Relaxed crystal structures

Ba8Ca7HgMo8F56 (P1), relaxed in r2SCAN+U:
{"group": "P1", "cell": {"a": 11.136, "b": 12.353, "c": 11.293, "alpha": 103.95, "beta": 118.75, "gamma": 103.22}, "sites": [["Ba", "1a", 0.7762, 0.8488, 0.299], ["Ba", "1a", 0.7227, 0.1511, 0.2021], ["Ba", "1a", 0.5721, 0.348, 0.5501], ["Ba", "1a", 0.9267, 0.65, 0.9504], ["Ba", "1a", 0.277, 0.8469, 0.7996], ["Ba", "1a", 0.2237, 0.1506, 0.704], ["Ba", "1a", 0.0708, 0.3462, 0.049], ["Ba", "1a", 0.4277, 0.6514, 0.453], ["Hg", "1a", 0.4957, 0.4272, 0.1376], ["Ca", "1a", 0.0079, 0.5713, 0.3674], ["Ca", "1a", 0.9346, 0.926, 0.7948], ["Ca", "1a", 0.5642, 0.0716, 0.7061], ["Ca", "1a", 0.9922, 0.4266, 0.6336], ["Ca", "1a", 0.507, 0.5713, 0.8669], ["Ca", "1a", 0.435, 0.9261, 0.2955], ["Ca", "1a", 0.0642, 0.0715, 0.2062], ["Mo", "1a", 0.6784, 0.3431, 0.9748], ["Mo", "1a", 0.8237, 0.6548, 0.5272], ["Mo", "1a", 0.167, 0.8433, 0.3719], ["Mo", "1a", 0.3314, 0.152, 0.1286], ["Mo", "1a", 0.1771, 0.3433, 0.4735], ["Mo", "1a", 0.3219, 0.6547, 0.0272], ["Mo", "1a", 0.6666, 0.8434, 0.8716], ["Mo", "1a", 0.8318, 0.1544, 0.6292], ["F", "1a", 0.5185, 0.2562, 0.7453], ["F", "1a", 0.979, 0.7407, 0.7574], ["F", "1a", 0.239, 0.7559, 0.5143], ["F", "1a", 0.2538, 0.2327, 0.9807], ["F", "1a", 0.3564, 0.4816, 0.2105], ["F", "1a", 0.1427, 0.5168, 0.2898], ["F", "1a", 0.1228, 0.9787, 0.771], ["F", "1a", 0.3762, 0.0174, 0.7301], ["F", "1a", 0.1326, 0.0056, 0.0325], ["F", "1a", 0.3656, 0.9908, 0.4689], ["F", "1a", 0.8729, 0.506, 0.4753], ["F", "1a", 0.629, 0.492, 0.0237], ["F", "1a", 0.5016, 0.2615, 0.9838], ["F", "1a", 0.005, 0.7344, 0.5245], ["F", "1a", 0.2658, 0.7629, 0.2856], ["F", "1a", 0.2343, 0.2345, 0.2155], ["F", "1a", 0.0847, 0.8923, 0.1958], ["F", "1a", 0.4142, 0.105, 0.3066], ["F", "1a", 0.8116, 0.3917, 0.1994], ["F", "1a", 0.7002, 0.611, 0.3026], ["F", "1a", 0.8645, 0.4404, 0.9894], ["F", "1a", 0.6332, 0.556, 0.5052], ["F", "1a", 0.0768, 0.9412, 0.453], ["F", "1a", 0.4214, 0.054, 0.0481], ["F", "1a", 0.537, 0.3008, 0.2613], ["F", "1a", 0.965, 0.692, 0.2404], ["F", "1a", 0.7727, 0.8064, 0.5471], ["F", "1a", 0.729, 0.1914, 0.9539], ["F", "1a", 0.0193, 0.256, 0.2435], ["F", "1a", 0.4806, 0.7413, 0.257], ["F", "1a", 0.7373, 0.7559, 0.014], ["F", "1a", 0.7621, 0.2422, 0.487], ["F", "1a", 0.8569, 0.481, 0.7102], ["F", "1a", 0.6414, 0.5175, 0.7888], ["F", "1a", 0.6239, 0.9817, 0.273], ["F", "1a", 0.8753, 0.0176, 0.2288], ["F", "1a", 0.6336, 0.0065, 0.5326], ["F", "1a", 0.8656, 0.9902, 0.9684], ["F", "1a", 0.3712, 0.5065, 0.9721], ["F", "1a", 0.1268, 0.4917, 0.5252], ["F", "1a", 0.9983, 0.2636, 0.4798], ["F", "1a", 0.5002, 0.7352, 0.0204], ["F", "1a", 0.7631, 0.762, 0.783], ["F", "1a", 0.7322, 0.2346, 0.7146], ["F", "1a", 0.5847, 0.8925, 0.6954], ["F", "1a", 0.9119, 0.1046, 0.8048], ["F", "1a", 0.3078, 0.3924, 0.6985], ["F", "1a", 0.1906, 0.606, 0.802], ["F", "1a", 0.3651, 0.4414, 0.4908], ["F", "1a", 0.1343, 0.5563, 0.0099], ["F", "1a", 0.5776, 0.9419, 0.9533], ["F", "1a", 0.9231, 0.0573, 0.5493], ["F", "1a", 0.0339, 0.3058, 0.761], ["F", "1a", 0.4638, 0.6924, 0.7401], ["F", "1a", 0.271, 0.8061, 0.0479], ["F", "1a", 0.2281, 0.1918, 0.4537]]}
